Relaxed structures: F-43m AlSb(110) on C2221 BaNb2O6(010)

3 cells of AlSb(110) on 1 of BaNb2O6(010), with [1-1-2] along [100]; the film is strained by +2.6% and −3.6% in the plane and +0.3% along its normal. The learned potential PET-MAD placed the film on the substrate, for up to three pairs of terminations. DFT then relaxed up to 6 Å on each side of the interface, with the rest of the substrate held and the rest of the film rigid, and the same atoms of each slab alone.

The interface (33 Al, 12 Ba, 24 Nb, 72 O and 33 Sb atoms), relaxed in r2SCAN+rVV10:
174
Lattice="7.7481 0 0 0 10.291 0 0 0 56" pbc="T T F"
O 2.145 5.665 7.126
O 5.612 9.771 7.118
O 6.029 2.461 8.285
O 1.72 2.679 8.289
Ba 3.873 7.713 8.294
O 0.125 0.293 8.526
Nb 5.693 0.52 8.539
Nb 2.049 4.622 8.546
O 7.624 4.846 8.526
O 3.744 0.775 8.651
O 4.002 4.357 8.668
Nb 1.81 0.953 9.043
Nb 5.935 4.185 9.044
Ba 0.001 7.717 8.987
O 5.578 6.231 9.69
O 2.163 6.31 9.679
O 5.583 9.124 9.676
O 2.17 9.202 9.691
O 5.97 1.124 10.802
O 1.778 4.018 10.807
O 1.719 1.225 10.863
O 6.029 3.915 10.863
O 7.736 6.285 11.384
O 0.013 9.147 11.387
Nb 2.041 5.707 11.56
Nb 5.865 6.056 11.61
Nb 1.888 9.38 11.612
Nb 5.713 9.727 11.557
O 3.888 5.453 11.858
O 3.862 9.976 11.857
Ba 3.875 2.573 11.951
Ba 0.002 2.572 12.44
O 2.237 7.697 12.352
O 5.515 7.737 12.353
O 1.502 0 13.327
O 6.291 0 13.327
O 1.457 5.146 13.327
O 6.247 5.146 13.327
Ba 0 7.718 14.213
O 2.228 2.57 14.296
O 5.52 2.576 14.296
O 3.87 0.347 14.785
O 3.878 4.798 14.785
Ba 3.874 7.718 14.895
Nb 5.663 0.748 15.02
Nb 2.086 4.397 15.02
Nb 1.812 0.793 15.076
Nb 5.936 4.353 15.076
O 0.008 1.198 15.282
O 7.74 3.948 15.282
O 1.688 6.265 15.784
O 6.064 6.263 15.814
O 1.685 9.174 15.814
O 6.06 9.172 15.784
O 2.186 1.119 16.988
O 5.559 1.117 16.959
O 2.19 4.028 16.959
O 5.562 4.026 16.988
O 3.866 6.343 17.49
O 3.882 9.093 17.49
Nb 2.062 5.938 17.696
Nb 5.686 9.498 17.696
Nb 5.96 5.894 17.752
Nb 1.788 9.543 17.752
Ba 0 2.573 17.878
O 0.004 5.493 17.988
O 7.744 9.944 17.988
O 1.646 7.715 18.476
O 6.102 7.721 18.476
Ba 3.874 2.573 18.56
O 2.417 0 19.445
O 5.376 0 19.445
O 2.373 5.146 19.445
O 5.331 5.146 19.445
Ba 3.859 7.71 20.345
O 1.642 2.584 20.421
O 6.119 2.548 20.454
O 7.746 0.315 20.897
O 7.734 4.819 20.877
Ba 0.016 7.734 21.003
Nb 1.777 0.82 21.133
Nb 5.97 4.322 21.104
Nb 5.698 0.655 21.23
Nb 2.058 4.459 21.234
O 3.903 1.15 21.401
O 3.868 3.987 21.382
O 5.582 6.355 21.948
O 2.219 9.151 21.915
O 2.08 6.243 21.978
O 5.634 9.162 22.009
O 1.702 1.097 23.046
O 6.091 1.126 23.131
O 1.624 3.981 23.076
O 6.025 4.062 23.052
O 0.106 9.192 23.734
Ba 3.847 2.556 23.791
Nb 5.582 5.928 23.769
Nb 1.978 9.406 23.773
O 7.652 6.065 23.882
O 3.835 5.436 23.976
Nb 1.741 5.807 24.058
Nb 5.823 9.656 24.061
O 3.973 9.93 24.128
O 2.37 7.646 24.282
Ba 7.694 2.642 24.577
O 5.494 7.67 24.809
O 6.413 0.226 25.626
O 1.792 4.701 25.594
Sb 5.269 4.514 26.649
Sb 2.252 1.125 26.686
Al 5.56 7.21 26.663
Al 2.614 3.877 26.941
Sb 0.349 7.77 26.862
Al 7.52 0.001 27.042
Sb 3.956 7.992 28.775
Al 3.694 0.334 28.851
Al 6.479 3.799 28.942
Sb 6.25 1.169 29.028
Sb 1.299 4.55 29.117
Al 1.406 7.179 29.124
Al 7.68 0.352 31.142
Sb 2.518 1.078 31.132
Sb 5.161 4.603 31.129
Al 5.165 7.248 31.081
Al 2.631 3.698 31.217
Sb 7.738 8.019 31.193
Al 3.869 0.336 33.33
Sb 6.434 1.137 33.331
Al 6.452 3.767 33.33
Sb 1.269 4.567 33.331
Al 1.286 7.197 33.33
Sb 3.851 7.998 33.331
Al 7.743 0.336 35.516
Sb 2.56 1.137 35.516
Al 2.578 3.767 35.516
Sb 5.143 4.567 35.516
Al 5.16 7.197 35.516
Sb 7.726 7.998 35.516
Al 3.869 0.336 37.702
Sb 6.434 1.137 37.702
Al 6.452 3.767 37.702
Sb 1.269 4.567 37.702
Al 1.286 7.197 37.702
Sb 3.851 7.998 37.702
Al 7.743 0.336 39.888
Sb 2.56 1.137 39.888
Al 2.578 3.767 39.888
Sb 5.143 4.567 39.888
Al 5.16 7.197 39.888
Sb 7.726 7.998 39.888
Al 3.869 0.336 42.074
Sb 6.434 1.137 42.074
Al 6.452 3.767 42.074
Sb 1.269 4.567 42.074
Al 1.286 7.197 42.074
Sb 3.851 7.998 42.074
Al 0.015 0.333 44.237
Al 2.598 3.763 44.237
Al 5.181 7.194 44.237
Sb 2.589 1.128 44.281
Sb 5.172 4.558 44.281
Sb 0.006 7.988 44.281
Sb 6.426 1.145 46.402
Sb 1.26 4.575 46.402
Sb 3.843 8.005 46.402
Al 3.853 0.354 46.537
Al 6.435 3.784 46.537
Al 1.27 7.214 46.537
Al 0.38 0.01 48.058
Al 2.963 3.44 48.058
Al 5.546 6.87 48.058
Sb 2.698 0.975 48.875
Sb 5.281 4.405 48.875
Sb 0.116 7.836 48.875

The strained slab of F-43m AlSb(110) alone (33 Al and 33 Sb atoms), relaxed in r2SCAN+rVV10:
66
Lattice="7.7481 0 0 0 10.291 0 0 0 35.84" pbc="T T F"
Sb 2.689 1 6.75
Sb 5.27 4.43 6.749
Sb 0.106 7.861 6.75
Al 0.369 0.035 7.566
Al 2.951 3.466 7.565
Al 5.535 6.894 7.566
Al 3.841 0.379 9.088
Al 6.423 3.81 9.087
Al 1.258 7.24 9.088
Sb 6.415 1.172 9.222
Sb 1.248 4.603 9.22
Sb 3.832 8.033 9.22
Sb 2.575 1.153 11.343
Sb 5.156 4.584 11.343
Sb 7.739 8.014 11.342
Al 0.004 0.356 11.387
Al 2.586 3.788 11.385
Al 5.169 7.217 11.386
Al 3.858 0.361 13.546
Sb 6.423 1.162 13.546
Al 6.441 3.792 13.546
Sb 1.258 4.593 13.546
Al 1.275 7.222 13.546
Sb 3.84 8.023 13.546
Al 7.732 0.361 15.732
Sb 2.549 1.162 15.732
Al 2.567 3.792 15.732
Sb 5.132 4.593 15.732
Al 5.149 7.222 15.732
Sb 7.715 8.023 15.732
Al 3.858 0.361 17.918
Sb 6.423 1.162 17.918
Al 6.441 3.792 17.918
Sb 1.258 4.593 17.918
Al 1.275 7.222 17.918
Sb 3.84 8.023 17.918
Al 7.732 0.361 20.104
Sb 2.549 1.162 20.104
Al 2.567 3.792 20.104
Sb 5.132 4.593 20.104
Al 5.149 7.222 20.104
Sb 7.715 8.023 20.104
Al 3.858 0.361 22.29
Sb 6.423 1.162 22.29
Al 6.441 3.792 22.29
Sb 1.258 4.593 22.29
Al 1.275 7.222 22.29
Sb 3.84 8.023 22.29
Al 0.004 0.358 24.453
Sb 2.578 1.153 24.497
Al 2.587 3.788 24.453
Sb 5.161 4.583 24.497
Al 5.17 7.219 24.453
Sb 7.743 8.013 24.497
Sb 6.415 1.17 26.618
Sb 1.249 4.6 26.618
Sb 3.832 8.03 26.618
Al 3.842 0.379 26.753
Al 6.424 3.809 26.753
Al 1.259 7.239 26.753
Al 0.369 0.035 28.274
Al 2.952 3.465 28.274
Al 5.535 6.895 28.274
Sb 2.687 1 29.091
Sb 5.27 4.431 29.091
Sb 0.105 7.861 29.091
